Relaxed structures: Fm-3m CaO(100) on P3121 Te(10-10)

7 cells of CaO(100) on 3 of Te(10-10), with [013] along [1-21-3]; the film is strained by +4.1% and −4.7% in the plane and +0.5% along its normal. The learned potential PET-MAD placed the film on the substrate, for up to three pairs of terminations. DFT then relaxed up to 6 Å on each side of the interface, with the rest of the substrate held and the rest of the film rigid, and the same atoms of each slab alone.

The interface (56 Ca, 56 O and 54 Te atoms), relaxed in r2SCAN+rVV10:
166
Lattice="4.4666 5.9503 0 -8.9331 5.9503 0 0 0 56" pbc="T T F"
Te -6.184 5.838 7.395
Te -1.718 5.838 7.395
Te 2.749 5.838 7.395
Te 1.069 1.902 8.308
Te -3.398 7.852 8.308
Te 1.069 7.852 8.308
Te -1.65 3.876 9.42
Te 2.817 3.876 9.42
Te -1.65 9.826 9.42
Te -8.361 5.936 11.316
Te -3.894 5.936 11.316
Te 0.573 5.936 11.316
Te -1.185 1.983 12.329
Te -5.651 7.934 12.329
Te -1.185 7.934 12.329
Te -3.874 3.967 13.355
Te 0.592 3.967 13.355
Te -3.874 9.917 13.355
Te -6.107 5.95 15.171
Te -1.641 5.95 15.171
Te 2.826 5.95 15.171
Te 1.048 1.983 16.197
Te -3.418 7.934 16.197
Te 1.048 7.934 16.197
Te -1.641 3.967 17.224
Te 2.826 3.967 17.224
Te -1.641 9.917 17.224
Te -8.341 5.95 19.039
Te -3.874 5.95 19.039
Te 0.592 5.95 19.039
Te -1.185 1.983 20.066
Te -5.651 7.934 20.066
Te -1.185 7.934 20.066
Te -3.874 3.967 21.092
Te 0.592 3.967 21.092
Te -3.874 9.917 21.092
Te -6.107 5.95 22.908
Te -1.641 5.95 22.908
Te 2.826 5.95 22.908
Te 1.048 1.983 23.934
Te -3.418 7.934 23.934
Te 1.048 7.934 23.934
Te -1.628 3.981 24.942
Te 2.838 3.985 24.932
Te -1.645 9.931 24.948
Te 0.617 6.015 26.681
Te -8.309 5.951 26.837
Te -3.935 5.925 26.892
Te -1.312 7.824 27.765
Te -1.139 2.006 27.855
Te -5.727 7.947 27.92
Te 0.666 4.017 28.673
Te -4.256 3.983 28.861
Te -3.933 9.948 28.904
Ca -6.137 4.394 31.742
Ca -2.308 6.905 31.727
Ca -5.532 7.762 31.722
O -3.598 9.037 31.716
O -1.692 1.396 31.847
Ca 0.218 2.664 31.797
Ca -2.926 3.505 31.814
O 2.132 3.947 31.804
O -1.056 4.813 31.848
O -4.233 5.673 31.812
Ca 0.857 6.075 31.765
O -7.437 6.496 31.808
O -0.4 8.212 31.788
Ca -4.911 11.224 31.769
O 0.231 2.67 34.143
Ca 2.144 3.945 34.146
O -6.154 4.372 34.117
Ca -4.237 5.659 34.139
O 0.865 6.077 34.138
Ca -7.423 6.495 34.144
O -2.328 6.941 34.121
O -5.511 7.779 34.117
Ca -0.414 8.204 34.142
Ca -3.601 9.048 34.125
O -4.872 11.165 34.134
Ca -1.688 1.394 34.166
O -2.963 3.525 34.151
Ca -1.047 4.809 34.159
O -1.685 1.4 36.537
Ca 0.229 2.675 36.537
Ca -2.962 3.525 36.537
O 2.143 3.95 36.537
Ca -6.152 4.375 36.537
O -1.047 4.8 36.537
O -4.238 5.651 36.537
Ca 0.867 6.076 36.537
O -7.428 6.5 36.537
Ca -2.324 6.926 36.537
Ca -5.514 7.776 36.537
O -0.409 8.201 36.537
O -3.6 9.051 36.537
Ca -4.876 11.176 36.537
Ca -1.685 1.4 38.945
O 0.229 2.675 38.945
O -2.962 3.525 38.945
Ca 2.143 3.95 38.945
O -6.152 4.375 38.945
Ca -1.047 4.8 38.945
Ca -4.238 5.651 38.945
O 0.867 6.076 38.945
Ca -7.428 6.5 38.945
O -2.324 6.926 38.945
O -5.514 7.776 38.945
Ca -0.409 8.201 38.945
Ca -3.6 9.051 38.945
O -4.876 11.176 38.945
O -1.685 1.4 41.354
Ca 0.229 2.675 41.354
Ca -2.962 3.525 41.354
O 2.143 3.95 41.354
Ca -6.152 4.375 41.354
O -1.047 4.8 41.354
O -4.238 5.651 41.354
Ca 0.867 6.076 41.354
O -7.428 6.5 41.354
Ca -2.324 6.926 41.354
Ca -5.514 7.776 41.354
O -0.409 8.201 41.354
O -3.6 9.051 41.354
Ca -4.876 11.176 41.354
Ca -1.685 1.4 43.762
O 0.229 2.675 43.762
O -2.962 3.525 43.762
Ca 2.143 3.95 43.762
O -6.152 4.375 43.762
Ca -1.047 4.8 43.762
Ca -4.238 5.651 43.762
O 0.867 6.076 43.762
Ca -7.428 6.5 43.762
O -2.324 6.926 43.762
O -5.514 7.776 43.762
Ca -0.409 8.201 43.762
Ca -3.6 9.051 43.762
O -4.876 11.176 43.762
O -1.686 1.401 46.15
Ca 0.23 2.676 46.16
Ca -2.96 3.526 46.16
O 2.142 3.951 46.15
Ca -6.151 4.376 46.16
O -1.048 4.801 46.15
O -4.238 5.651 46.15
Ca 0.868 6.077 46.16
O -7.429 6.501 46.15
Ca -2.322 6.927 46.16
Ca -5.513 7.777 46.16
O -0.41 8.201 46.15
O -3.6 9.051 46.15
Ca -4.875 11.177 46.16
Ca -1.686 1.4 48.538
O 0.228 2.673 48.501
O -2.962 3.523 48.501
Ca 2.142 3.95 48.538
O -6.152 4.373 48.501
Ca -1.048 4.8 48.538
Ca -4.239 5.65 48.538
O 0.866 6.074 48.501
Ca -7.429 6.5 48.538
O -2.324 6.923 48.501
O -5.514 7.774 48.501
Ca -0.41 8.2 48.538
Ca -3.6 9.05 48.538
O -4.876 11.174 48.501

The strained slab of Fm-3m CaO(100) alone (56 Ca and 56 O atoms), relaxed in r2SCAN+rVV10:
112
Lattice="4.4666 5.9503 0 -8.9331 5.9503 0 0 0 30.24" pbc="T T F"
Ca 0.244 2.658 6.745
Ca -2.946 3.508 6.745
Ca -6.136 4.358 6.745
Ca 0.882 6.058 6.745
Ca -2.308 6.908 6.745
Ca -5.498 7.758 6.745
Ca -4.86 11.158 6.745
O -1.67 1.383 6.768
O 2.159 3.933 6.768
O -1.032 4.783 6.768
O -4.222 5.633 6.768
O -7.413 6.483 6.768
O -0.394 8.183 6.768
O -3.584 9.033 6.768
Ca -1.669 1.383 9.113
O 0.244 2.658 9.102
O -2.946 3.508 9.102
Ca 2.159 3.933 9.113
O -6.136 4.358 9.102
Ca -1.032 4.783 9.113
Ca -4.222 5.633 9.113
O 0.882 6.058 9.102
Ca -7.412 6.483 9.113
O -2.308 6.909 9.102
O -5.498 7.758 9.102
Ca -0.393 8.183 9.113
Ca -3.584 9.033 9.113
O -4.86 11.159 9.102
O -1.669 1.383 11.505
Ca 0.245 2.658 11.505
Ca -2.946 3.508 11.505
O 2.159 3.933 11.505
Ca -6.136 4.358 11.505
O -1.031 4.783 11.505
O -4.222 5.633 11.505
Ca 0.883 6.058 11.505
O -7.412 6.483 11.505
Ca -2.307 6.909 11.505
Ca -5.498 7.758 11.505
O -0.393 8.184 11.505
O -3.584 9.034 11.505
Ca -4.86 11.159 11.505
Ca -1.669 1.383 13.914
O 0.245 2.658 13.914
O -2.946 3.508 13.914
Ca 2.159 3.933 13.914
O -6.136 4.358 13.914
Ca -1.031 4.783 13.914
Ca -4.222 5.633 13.914
O 0.883 6.058 13.914
Ca -7.412 6.483 13.914
O -2.307 6.909 13.914
O -5.498 7.758 13.914
Ca -0.393 8.184 13.914
Ca -3.584 9.034 13.914
O -4.86 11.159 13.914
O -1.669 1.383 16.322
Ca 0.245 2.658 16.322
Ca -2.946 3.508 16.322
O 2.159 3.933 16.322
Ca -6.136 4.358 16.322
O -1.031 4.783 16.322
O -4.222 5.633 16.322
Ca 0.883 6.058 16.322
O -7.412 6.483 16.322
Ca -2.307 6.909 16.322
Ca -5.498 7.758 16.322
O -0.393 8.184 16.322
O -3.584 9.034 16.322
Ca -4.86 11.159 16.322
Ca -1.669 1.383 18.73
O 0.245 2.658 18.73
O -2.946 3.508 18.73
Ca 2.159 3.933 18.73
O -6.136 4.358 18.73
Ca -1.031 4.783 18.73
Ca -4.222 5.633 18.73
O 0.883 6.058 18.73
Ca -7.412 6.483 18.73
O -2.307 6.909 18.73
O -5.498 7.758 18.73
Ca -0.393 8.184 18.73
Ca -3.584 9.034 18.73
O -4.86 11.159 18.73
O -1.67 1.384 21.118
Ca 0.246 2.659 21.128
Ca -2.944 3.509 21.128
O 2.159 3.934 21.118
Ca -6.135 4.359 21.128
O -1.032 4.784 21.118
O -4.222 5.634 21.118
Ca 0.884 6.059 21.128
O -7.413 6.484 21.118
Ca -2.306 6.91 21.128
Ca -5.496 7.76 21.128
O -0.394 8.184 21.118
O -3.584 9.034 21.118
Ca -4.858 11.16 21.128
Ca -1.67 1.383 23.507
O 0.245 2.656 23.47
O -2.946 3.506 23.47
Ca 2.158 3.933 23.507
O -6.136 4.356 23.47
Ca -1.032 4.783 23.507
Ca -4.222 5.633 23.507
O 0.883 6.056 23.47
Ca -7.413 6.483 23.507
O -2.308 6.906 23.47
O -5.498 7.756 23.47
Ca -0.394 8.183 23.507
Ca -3.584 9.033 23.507
O -4.86 11.157 23.47
